Relaxed structures from a DFT study of LiNbO3 (R3c); LiNbO3-type structure, in compression along [0001]

They can include metastable forms, forms that only their symmetry keeps from distorting, and reference structures, such as a clean host or a free molecule. Many lattices were held, and may come from another functional.

The crystal (LiNbO3), relaxed in r2SCAN with its compressive strain held at 0.8% and its other strains free:
{"group": "R3c", "cell": {"a": 5.147, "c": 13.772}, "sites": [["Li", "6a", 0, 0, 0.2182], ["Nb", "6a", 0, 0, 0], ["O", "18b", 0.0105, 0.3781, 0.2702]]}

The crystal (LiNbO3), relaxed in r2SCAN with its compressive strain held at 2% and its other strains free:
{"group": "R3c", "cell": {"a": 5.164, "c": 13.605}, "sites": [["Li", "6a", 0, 0, 0.2191], ["Nb", "6a", 0, 0, 0.4999], ["O", "18b", 0.0108, 0.3783, 0.27]]}

The crystal (LiNbO3), relaxed in r2SCAN with its compressive strain held at 4% and its other strains free:
{"group": "R3c", "cell": {"a": 5.192, "c": 13.328}, "sites": [["Li", "6a", 0, 0, 0.2797], ["Nb", "6a", 0, 0, 0.0005], ["O", "18b", 0.0453, 0.3447, 0.0636]]}

The crystal (LiNbO3), relaxed in r2SCAN with its compressive strain held at 6% and its other strains free:
{"group": "R3c", "cell": {"a": 5.221, "c": 13.05}, "sites": [["Li", "6a", 0, 0, 0.2215], ["Nb", "6a", 0, 0, 0.499], ["O", "18b", 0.012, 0.3789, 0.2695]]}

The crystal (LiNbO3), relaxed in r2SCAN with its compressive strain held at 8% and its other strains free:
{"group": "R3c", "cell": {"a": 5.253, "c": 12.772}, "sites": [["Li", "6a", 0, 0, 0.2769], ["Nb", "6a", 0, 0, 0.0018], ["O", "18b", 0.0461, 0.346, 0.0641]]}

The crystal (LiNbO3), relaxed in r2SCAN with its compressive strain held at 10% and its other strains free:
{"group": "R3c", "cell": {"a": 5.287, "c": 12.495}, "sites": [["Li", "6a", 0, 0, 0.2752], ["Nb", "6a", 0, 0, 0.0028], ["O", "18b", 0.0467, 0.3466, 0.0643]]}

The crystal (LiNbO3), relaxed in r2SCAN with its compressive strain held at 12% and its other strains free:
{"group": "R3c", "cell": {"a": 5.319, "c": 12.217}, "sites": [["Li", "6a", 0, 0, 0.2742], ["Nb", "6a", 0, 0, 0.0039], ["O", "18b", 0.0472, 0.3475, 0.0643]]}

The crystal (LiNbO3), relaxed in r2SCAN with its compressive strain held at 14% and its other strains free:
{"group": "R3c", "cell": {"a": 5.346, "c": 11.939}, "sites": [["Li", "6a", 0, 0, 0.2742], ["Nb", "6a", 0, 0, 0.0052], ["O", "18b", 0.0475, 0.3489, 0.0639]]}

The crystal (LiNbO3), relaxed in r2SCAN with its compressive strain held at 16% and its other strains free:
{"group": "R3c", "cell": {"a": 5.37, "c": 11.662}, "sites": [["Li", "6a", 0, 0, 0.2744], ["Nb", "6a", 0, 0, 0.0068], ["O", "18b", 0.0476, 0.3508, 0.0633]]}

The crystal (LiNbO3), relaxed in r2SCAN with its compressive strain held at 18% and its other strains free:
{"group": "R3c", "cell": {"a": 5.392, "c": 11.384}, "sites": [["Li", "6a", 0, 0, 0.2736], ["Nb", "6a", 0, 0, 0.0089], ["O", "18b", 0.0475, 0.3526, 0.0628]]}

The crystal (LiNbO3), relaxed in r2SCAN with its compressive strain held at 20% and its other strains free:
{"group": "R3c", "cell": {"a": 5.413, "c": 11.106}, "sites": [["Li", "6a", 0, 0, 0.2747], ["Nb", "6a", 0, 0, 0.0111], ["O", "18b", 0.0474, 0.3547, 0.0617]]}

The crystal (LiNbO3), relaxed in r2SCAN with its compressive strain held at 22% and its other strains free:
{"group": "R3c", "cell": {"a": 5.422, "c": 10.829}, "sites": [["Li", "6a", 0, 0, 0.2756], ["Nb", "6a", 0, 0, 0.0139], ["O", "18b", 0.0457, 0.3575, 0.0605]]}

The crystal (LiNbO3), relaxed in r2SCAN with its compressive strain held at 24% and its other strains free:
{"group": "R3c", "cell": {"a": 5.42, "c": 10.551}, "sites": [["Li", "6a", 0, 0, 0.2775], ["Nb", "6a", 0, 0, 0.0172], ["O", "18b", 0.0431, 0.3609, 0.0588]]}

The crystal (LiNbO3), relaxed in r2SCAN with its compressive strain held at 26% and its other strains free:
{"group": "R3c", "cell": {"a": 5.414, "c": 10.273}, "sites": [["Li", "6a", 0, 0, 0.2797], ["Nb", "6a", 0, 0, 0.0214], ["O", "18b", 0.0386, 0.3635, 0.0567]]}

The crystal (LiNbO3), relaxed in r2SCAN with its compressive strain held at 28% and its other strains free:
{"group": "R3c", "cell": {"a": 5.406, "c": 9.996}, "sites": [["Li", "6a", 0, 0, 0.2815], ["Nb", "6a", 0, 0, 0.0263], ["O", "18b", 0.0317, 0.3646, 0.0544]]}

The crystal (LiNbO3), relaxed in r2SCAN with its compressive strain held at 27% and its other strains free:
{"group": "R3c", "cell": {"a": 5.41, "c": 10.135}, "sites": [["Li", "6a", 0, 0, 0.2805], ["Nb", "6a", 0, 0, 0.0239], ["O", "18b", 0.0352, 0.364, 0.0556]]}

The crystal (LiNbO3), relaxed in r2SCAN with its compressive strain held at 26.5% and its other strains free:
{"group": "R3c", "cell": {"a": 5.411, "c": 10.204}, "sites": [["Li", "6a", 0, 0, 0.2799], ["Nb", "6a", 0, 0, 0.0227], ["O", "18b", 0.0366, 0.3636, 0.0561]]}

The crystal (LiNbO3), relaxed in r2SCAN with its compressive strain held at 30% and its other strains free:
{"group": "R3c", "cell": {"a": 5.4, "c": 9.718}, "sites": [["Li", "6a", 0, 0, 0.2851], ["Nb", "6a", 0, 0, 0.0323], ["O", "18b", 0.0086, 0.311, 0.3845]]}

The crystal (LiNbO3), relaxed in r2SCAN with its compressive strain held at 29% and its other strains free:
{"group": "R3c", "cell": {"a": 5.402, "c": 9.857}, "sites": [["Li", "6a", 0, 0, 0.2832], ["Nb", "6a", 0, 0, 0.0293], ["O", "18b", 0.0042, 0.3061, 0.3861]]}

The crystal (LiNbO3), relaxed in r2SCAN with its compressive strain held at 28.5% and its other strains free:
{"group": "R3c", "cell": {"a": 5.403, "c": 9.926}, "sites": [["Li", "6a", 0, 0, 0.2825], ["Nb", "6a", 0, 0, 0.0279], ["O", "18b", 0.002, 0.3039, 0.3869]]}

The crystal (LiNbO3), relaxed in r2SCAN with its compressive strain held at 29.5% and its other strains free:
{"group": "R3c", "cell": {"a": 5.4, "c": 9.788}, "sites": [["Li", "6a", 0, 0, 0.2843], ["Nb", "6a", 0, 0, 0.0309], ["O", "18b", 0.0067, 0.3088, 0.3853]]}

The crystal (LiNbO3), relaxed in PBEsol with its compressive strain held at 0.8% and its other strains free:
{"group": "R3c", "cell": {"a": 5.148, "c": 13.717}, "sites": [["Li", "6a", 0, 0, 0.2189], ["Nb", "6a", 0, 0, 0.0008], ["O", "18b", 0.0109, 0.3803, 0.2698]]}

The crystal (LiNbO3), relaxed in PBEsol with its compressive strain held at 2% and its other strains free:
{"group": "R3c", "cell": {"a": 5.164, "c": 13.551}, "sites": [["Li", "6a", 0, 0, 0.2198], ["Nb", "6a", 0, 0, 0.0005], ["O", "18b", 0.0112, 0.3803, 0.2696]]}

The crystal (LiNbO3), relaxed in PBEsol with its compressive strain held at 4% and its other strains free:
{"group": "R3c", "cell": {"a": 5.193, "c": 13.274}, "sites": [["Li", "6a", 0, 0, 0.2787], ["Nb", "6a", 0, 0, 0.4998], ["O", "18b", 0.0472, 0.345, 0.0642]]}

The crystal (LiNbO3), relaxed in PBEsol with its compressive strain held at 6% and its other strains free:
{"group": "R3c", "cell": {"a": 5.224, "c": 12.998}, "sites": [["Li", "6a", 0, 0, 0.2772], ["Nb", "6a", 0, 0, 0.0004], ["O", "18b", 0.0475, 0.3455, 0.0645]]}

The crystal (LiNbO3), relaxed in PBEsol with its compressive strain held at 8% and its other strains free:
{"group": "R3c", "cell": {"a": 5.254, "c": 12.721}, "sites": [["Li", "6a", 0, 0, 0.2756], ["Nb", "6a", 0, 0, 0.0012], ["O", "18b", 0.0476, 0.3461, 0.0647]]}

The crystal (LiNbO3), relaxed in PBEsol with its compressive strain held at 10% and its other strains free:
{"group": "R3c", "cell": {"a": 5.288, "c": 12.445}, "sites": [["Li", "6a", 0, 0, 0.2745], ["Nb", "6a", 0, 0, 0.0023], ["O", "18b", 0.0482, 0.3469, 0.0648]]}

The crystal (LiNbO3), relaxed in PBEsol with its compressive strain held at 12% and its other strains free:
{"group": "R3c", "cell": {"a": 5.319, "c": 12.168}, "sites": [["Li", "6a", 0, 0, 0.2735], ["Nb", "6a", 0, 0, 0.0035], ["O", "18b", 0.0487, 0.348, 0.0647]]}

The crystal (LiNbO3), relaxed in PBEsol with its compressive strain held at 14% and its other strains free:
{"group": "R3c", "cell": {"a": 5.347, "c": 11.892}, "sites": [["Li", "6a", 0, 0, 0.2731], ["Nb", "6a", 0, 0, 0.0049], ["O", "18b", 0.049, 0.3493, 0.0644]]}

The crystal (LiNbO3), relaxed in PBEsol with its compressive strain held at 16% and its other strains free:
{"group": "R3c", "cell": {"a": 5.373, "c": 11.615}, "sites": [["Li", "6a", 0, 0, 0.2729], ["Nb", "6a", 0, 0, 0.0066], ["O", "18b", 0.0493, 0.3511, 0.0639]]}

The crystal (LiNbO3), relaxed in PBEsol with its compressive strain held at 18% and its other strains free:
{"group": "R3c", "cell": {"a": 5.393, "c": 11.339}, "sites": [["Li", "6a", 0, 0, 0.2736], ["Nb", "6a", 0, 0, 0.0085], ["O", "18b", 0.0492, 0.3534, 0.063]]}

The crystal (LiNbO3), relaxed in PBEsol with its compressive strain held at 20% and its other strains free:
{"group": "R3c", "cell": {"a": 5.405, "c": 11.062}, "sites": [["Li", "6a", 0, 0, 0.2742], ["Nb", "6a", 0, 0, 0.0111], ["O", "18b", 0.0482, 0.3561, 0.0619]]}

The crystal (LiNbO3), relaxed in PBEsol with its compressive strain held at 22% and its other strains free:
{"group": "R3c", "cell": {"a": 5.41, "c": 10.785}, "sites": [["Li", "6a", 0, 0, 0.2753], ["Nb", "6a", 0, 0, 0.0142], ["O", "18b", 0.0463, 0.359, 0.0605]]}

The crystal (LiNbO3), relaxed in PBEsol with its compressive strain held at 24% and its other strains free:
{"group": "R3c", "cell": {"a": 5.408, "c": 10.509}, "sites": [["Li", "6a", 0, 0, 0.2769], ["Nb", "6a", 0, 0, 0.0178], ["O", "18b", 0.0435, 0.3622, 0.0588]]}

The crystal (LiNbO3), relaxed in PBEsol with its compressive strain held at 26% and its other strains free:
{"group": "R3c", "cell": {"a": 5.398, "c": 10.232}, "sites": [["Li", "6a", 0, 0, 0.2789], ["Nb", "6a", 0, 0, 0.0217], ["O", "18b", 0.0387, 0.3649, 0.0568]]}

The crystal (LiNbO3), relaxed in PBEsol with its compressive strain held at 28% and its other strains free:
{"group": "R3c", "cell": {"a": 5.395, "c": 9.956}, "sites": [["Li", "6a", 0, 0, 0.2811], ["Nb", "6a", 0, 0, 0.0261], ["O", "18b", 0.0003, 0.3009, 0.3879]]}

The crystal (LiNbO3), relaxed in PBEsol with its compressive strain held at 30% and its other strains free, with forces of up to 0.14 eV/Å left:
{"group": "R3c", "cell": {"a": 5.393, "c": 9.679}, "sites": [["Li", "6a", 0, 0, 0.2842], ["Nb", "6a", 0, 0, 0.0312], ["O", "18b", 0.0084, 0.3095, 0.3852]]}

The crystal (LiNbO3), relaxed in PBEsol with its compressive strain held at 29% and its other strains free:
{"group": "R3c", "cell": {"a": 5.396, "c": 9.817}, "sites": [["Li", "6a", 0, 0, 0.2826], ["Nb", "6a", 0, 0, 0.0288], ["O", "18b", 0.0042, 0.305, 0.3865]]}

The crystal (LiNbO3), relaxed in PBEsol with its compressive strain held at 28.5% and its other strains free:
{"group": "R3c", "cell": {"a": 5.396, "c": 9.887}, "sites": [["Li", "6a", 0, 0, 0.2819], ["Nb", "6a", 0, 0, 0.0276], ["O", "18b", 0.0023, 0.3031, 0.3872]]}

The crystal (LiNbO3), relaxed in PBEsol with its compressive strain held at 29.5% and its other strains free:
{"group": "R3c", "cell": {"a": 5.394, "c": 9.748}, "sites": [["Li", "6a", 0, 0, 0.2834], ["Nb", "6a", 0, 0, 0.0302], ["O", "18b", 0.0065, 0.3073, 0.3858]]}

The crystal (LiNbO3), relaxed in RPBE with its compressive strain held at 0.8% and its other strains free:
{"group": "R3c", "cell": {"a": 5.26, "c": 14.069}, "sites": [["Li", "6a", 0, 0, 0.282], ["Nb", "6a", 0, 0, 0.0012], ["O", "18b", 0.0506, 0.3405, 0.0626]]}

The crystal (LiNbO3), relaxed in RPBE with its compressive strain held at 2% and its other strains free:
{"group": "R3c", "cell": {"a": 5.276, "c": 13.899}, "sites": [["Li", "6a", 0, 0, 0.281], ["Nb", "6a", 0, 0, 0.0013], ["O", "18b", 0.0507, 0.3406, 0.0629]]}

The crystal (LiNbO3), relaxed in RPBE with its compressive strain held at 4% and its other strains free:
{"group": "R3c", "cell": {"a": 5.301, "c": 13.615}, "sites": [["Li", "6a", 0, 0, 0.2205], ["Nb", "6a", 0, 0, 0.4986], ["O", "18b", 0.0077, 0.3844, 0.2699]]}

The crystal (LiNbO3), relaxed in RPBE with its compressive strain held at 6% and its other strains free:
{"group": "R3c", "cell": {"a": 5.328, "c": 13.332}, "sites": [["Li", "6a", 0, 0, 0.2222], ["Nb", "6a", 0, 0, 0.4984], ["O", "18b", 0.0081, 0.3846, 0.2695]]}

The crystal (LiNbO3), relaxed in RPBE with its compressive strain held at 8% and its other strains free:
{"group": "R3c", "cell": {"a": 5.358, "c": 13.048}, "sites": [["Li", "6a", 0, 0, 0.2759], ["Nb", "6a", 0, 0, 0.002], ["O", "18b", 0.0514, 0.3418, 0.0644]]}

The crystal (LiNbO3), relaxed in RPBE with its compressive strain held at 10% and its other strains free:
{"group": "R3c", "cell": {"a": 5.39, "c": 12.764}, "sites": [["Li", "6a", 0, 0, 0.2742], ["Nb", "6a", 0, 0, 0.0026], ["O", "18b", 0.0518, 0.3421, 0.0647]]}

The crystal (LiNbO3), relaxed in RPBE with its compressive strain held at 12% and its other strains free:
{"group": "R3c", "cell": {"a": 5.423, "c": 12.481}, "sites": [["Li", "6a", 0, 0, 0.2727], ["Nb", "6a", 0, 0, 0.0033], ["O", "18b", 0.0522, 0.3425, 0.065]]}

The crystal (LiNbO3), relaxed in RPBE with its compressive strain held at 14% and its other strains free:
{"group": "R3c", "cell": {"a": 5.457, "c": 12.197}, "sites": [["Li", "6a", 0, 0, 0.2715], ["Nb", "6a", 0, 0, 0.0042], ["O", "18b", 0.0528, 0.343, 0.0651]]}

The crystal (LiNbO3), relaxed in RPBE with its compressive strain held at 16% and its other strains free:
{"group": "R3c", "cell": {"a": 5.49, "c": 11.913}, "sites": [["Li", "6a", 0, 0, 0.2707], ["Nb", "6a", 0, 0, 0.0053], ["O", "18b", 0.0532, 0.3437, 0.065]]}

The crystal (LiNbO3), relaxed in RPBE with its compressive strain held at 18% and its other strains free:
{"group": "R3c", "cell": {"a": 5.521, "c": 11.63}, "sites": [["Li", "6a", 0, 0, 0.2703], ["Nb", "6a", 0, 0, 0.0066], ["O", "18b", 0.0536, 0.3447, 0.0647]]}

The crystal (LiNbO3), relaxed in RPBE with its compressive strain held at 20% and its other strains free:
{"group": "R3c", "cell": {"a": 5.548, "c": 11.346}, "sites": [["Li", "6a", 0, 0, 0.2705], ["Nb", "6a", 0, 0, 0.008], ["O", "18b", 0.0537, 0.3462, 0.0642]]}

The crystal (LiNbO3), relaxed in RPBE with its compressive strain held at 22% and its other strains free:
{"group": "R3c", "cell": {"a": 5.57, "c": 11.062}, "sites": [["Li", "6a", 0, 0, 0.2707], ["Nb", "6a", 0, 0, 0.01], ["O", "18b", 0.0534, 0.3482, 0.0634]]}

The crystal (LiNbO3), relaxed in RPBE with its compressive strain held at 24% and its other strains free:
{"group": "R3c", "cell": {"a": 5.579, "c": 10.779}, "sites": [["Li", "6a", 0, 0, 0.2722], ["Nb", "6a", 0, 0, 0.0125], ["O", "18b", 0.0518, 0.3511, 0.0621]]}

The crystal (LiNbO3), relaxed in RPBE with its compressive strain held at 26% and its other strains free:
{"group": "R3c", "cell": {"a": 5.578, "c": 10.495}, "sites": [["Li", "6a", 0, 0, 0.2738], ["Nb", "6a", 0, 0, 0.016], ["O", "18b", 0.0494, 0.3549, 0.0604]]}

The crystal (LiNbO3), relaxed in RPBE with its compressive strain held at 28% and its other strains free:
{"group": "R3c", "cell": {"a": 5.564, "c": 10.211}, "sites": [["Li", "6a", 0, 0, 0.2762], ["Nb", "6a", 0, 0, 0.0199], ["O", "18b", 0.0436, 0.3579, 0.0583]]}

The crystal (LiNbO3), relaxed in RPBE with its compressive strain held at 30% and its other strains free:
{"group": "R3c", "cell": {"a": 5.549, "c": 9.928}, "sites": [["Li", "6a", 0, 0, 0.2787], ["Nb", "6a", 0, 0, 0.0246], ["O", "18b", 0.0376, 0.361, 0.0559]]}
